Relaxed surfaces of CaIn5Pb2 (P4/mmm)

Miller indices refer to the conventional cell with roughly a = 4.7 Å, c = 9.6 Å. A slab's termination, or an adsorbate's site, needn't be the most stable one. Unless it was free, the lattice is the bulk crystal's, which may come from another functional.

A (001) slab (4 Ca, 20 In and 8 Pb atoms), relaxed in PBEsol:
32
Lattice="4.7242 0 0 0 9.4484 0 0 0 34.1535" pbc="T T F"
Pb 2.362 7.184 7.775
Pb 0 0.041 8.018
In 0 2.538 9.914
In 2.362 4.717 9.867
In 0 6.89 9.952
In 2.362 9.447 10.095
In 2.362 2.369 12.233
In 2.362 7.05 12.195
Ca 0 0.017 12.296
Ca 0 4.701 12.325
In 0 2.374 14.624
In 0 7.065 14.6
In 2.362 9.43 14.578
In 2.362 4.701 14.671
Pb 2.362 7.084 17.048
Pb 0 9.436 16.962
Pb 2.362 2.36 17.105
Pb 0 4.712 17.191
In 0 7.099 19.529
In 2.362 9.425 19.483
In 0 2.341 19.553
In 2.362 4.705 19.575
Ca 0 9.425 21.829
Ca 0 4.741 21.857
In 2.362 7.093 21.921
In 2.362 2.326 21.958
In 2.362 4.723 24.058
In 0 2.166 24.202
In 0 7.262 24.239
In 2.362 9.441 24.287
Pb 0 4.765 26.136
Pb 2.362 2.46 26.379

A (001) slab (2 Ca, 10 In and 4 Pb atoms), relaxed in PBEsol with the first 8 atoms held:
16
Lattice="4.7242 0 0 0 4.7242 0 0 0 31.6972" pbc="T T F"
Ca 0 0 12.293
In 2.362 2.362 12.293
In 2.362 0 14.62
In 0 2.362 14.62
Pb 0 0 17.077
Pb 2.362 2.362 17.077
In 2.362 0 19.533
In 0 2.362 19.533
Pb 2.362 2.362 7.646
Pb 0 0 7.719
In 2.362 0 9.964
In 0 2.362 9.964
Ca 0 0 21.832
In 2.362 2.362 21.883
In 2.362 0 24.151
In 0 2.362 24.151

A (112) slab (4 Ca, 20 In and 8 Pb atoms), relaxed in PBEsol:
32
Lattice="6.681 0 0 0 11.6687 0 0 0 23.3102" pbc="T T F"
In 0 9.826 7.522
In 1.574 1.044 7.642
In 5.107 1.044 7.642
Pb 3.341 3.932 7.633
Pb 0 4.438 7.601
In 1.794 7.052 7.633
In 4.887 7.052 7.633
Ca 3.341 9.904 7.597
Pb 0 2.265 10.246
In 1.757 5.082 10.269
In 4.924 5.082 10.269
Ca 0 7.848 10.336
In 1.619 10.743 10.262
In 5.062 10.743 10.262
Pb 3.341 1.945 10.382
In 3.341 8.018 10.366
Pb 0 0.16 12.928
In 0 5.757 12.944
In 1.721 3.031 13.049
In 4.96 3.031 13.049
Ca 3.341 5.926 12.975
In 1.583 8.692 13.042
In 5.098 8.692 13.042
Pb 3.341 11.509 13.064
In 1.767 1.061 15.668
In 4.914 1.061 15.668
Ca 0 3.87 15.713
In 1.547 6.722 15.677
In 5.134 6.722 15.677
Pb 3.341 9.336 15.709
Pb 0 9.843 15.677
In 3.341 3.949 15.788

A (113) slab (10 Ca, 50 In and 20 Pb atoms), relaxed in PBEsol with the first 28 atoms held:
80
Lattice="13.362 0 0 3.3405 13.8547 0 0 0 26.5532" pbc="T T F"
In 5.011 9.421 11.5
In 8.351 9.421 11.5
In 11.692 9.421 11.5
In 15.032 9.421 11.5
Pb 3.341 12.325 12.123
Pb 6.681 12.325 12.123
Pb 10.022 12.325 12.123
Pb 13.362 12.325 12.123
In 1.67 1.375 12.747
In 5.011 1.375 12.747
In 8.351 1.375 12.747
In 11.692 1.375 12.747
Ca 3.341 4.19 13.277
In 6.681 4.19 13.277
Ca 10.022 4.19 13.277
In 13.362 4.19 13.277
In 5.011 7.005 13.807
In 8.351 7.005 13.807
In 11.692 7.005 13.807
In 15.032 7.005 13.807
Pb 3.341 9.909 14.43
Pb 6.681 9.909 14.43
Pb 10.022 9.909 14.43
Pb 13.362 9.909 14.43
In 5.011 12.813 15.053
In 8.351 12.813 15.053
In 11.692 12.813 15.053
In 15.032 12.813 15.053
Pb 3.357 3.494 7.76
Pb 13.38 3.844 7.863
In 1.84 6.332 8.219
In 11.55 6.305 8.237
In 5.043 6.153 8.299
In 8.347 6.218 8.315
In 6.686 9.013 8.684
In 13.379 9.008 8.683
Ca 3.369 9.074 8.701
Ca 10.019 9.06 8.708
In 5.096 11.852 9.238
In 11.77 11.848 9.277
In 8.311 11.851 9.252
In 14.949 11.86 9.256
Pb 13.335 0.907 9.788
Pb 6.671 0.966 9.841
Pb 3.335 0.931 9.854
Pb 10.001 1.136 9.958
In 8.294 3.848 10.331
In 5.085 3.805 10.407
In 1.747 3.833 10.511
In 11.634 3.86 10.476
In 3.349 6.614 11.017
Ca 6.684 6.592 11.11
In 10.033 6.645 11.053
Ca 13.371 6.568 11.053
Ca 13.36 1.788 15.439
In 3.345 1.731 15.492
Ca 6.683 1.815 15.503
In 10.028 1.767 15.546
In 8.429 4.546 16.042
In 4.939 4.524 16.081
In 11.762 4.575 16.139
In 1.609 4.532 16.213
Pb 3.327 7.257 16.599
Pb 13.348 7.416 16.714
Pb 10.012 7.454 16.713
Pb 6.655 7.472 16.771
In 4.947 10.359 17.29
In 8.42 10.401 17.314
In 11.637 10.397 17.308
In 15.121 10.367 17.291
In 3.35 13.221 17.847
Ca 6.664 13.169 17.849
In 10.019 13.231 17.876
Ca 13.394 13.165 17.851
In 1.653 2.171 18.247
In 8.51 2.043 18.335
In 4.853 2.071 18.315
In 11.715 2.227 18.256
Pb 6.684 4.537 18.679
Pb 10.038 4.869 18.791

A (100) slab (3 Ca, 15 In and 6 Pb atoms), relaxed in PBEsol with the first 8 atoms held:
24
Lattice="4.7242 0 0 0 9.5668 0 0 0 26.8305" pbc="T T F"
Ca 0 0 12.234
In 2.362 2.327 12.234
Pb 0 4.783 12.234
In 2.362 7.24 12.234
In 2.362 0 14.596
In 0 2.327 14.596
Pb 2.362 4.783 14.596
In 0 7.24 14.596
Ca 0 0 7.516
Pb 0 4.783 7.46
In 2.362 2.404 7.615
In 2.362 7.163 7.615
Pb 2.362 4.783 9.827
In 2.362 0 9.86
In 0 2.321 9.86
In 0 7.246 9.86
Ca 0 0 16.9
In 2.362 2.341 16.968
Pb 0 4.783 16.957
In 2.362 7.226 16.968
In 2.362 0 19.319
In 0 2.334 19.314
Pb 2.362 4.783 19.306
In 0 7.233 19.314
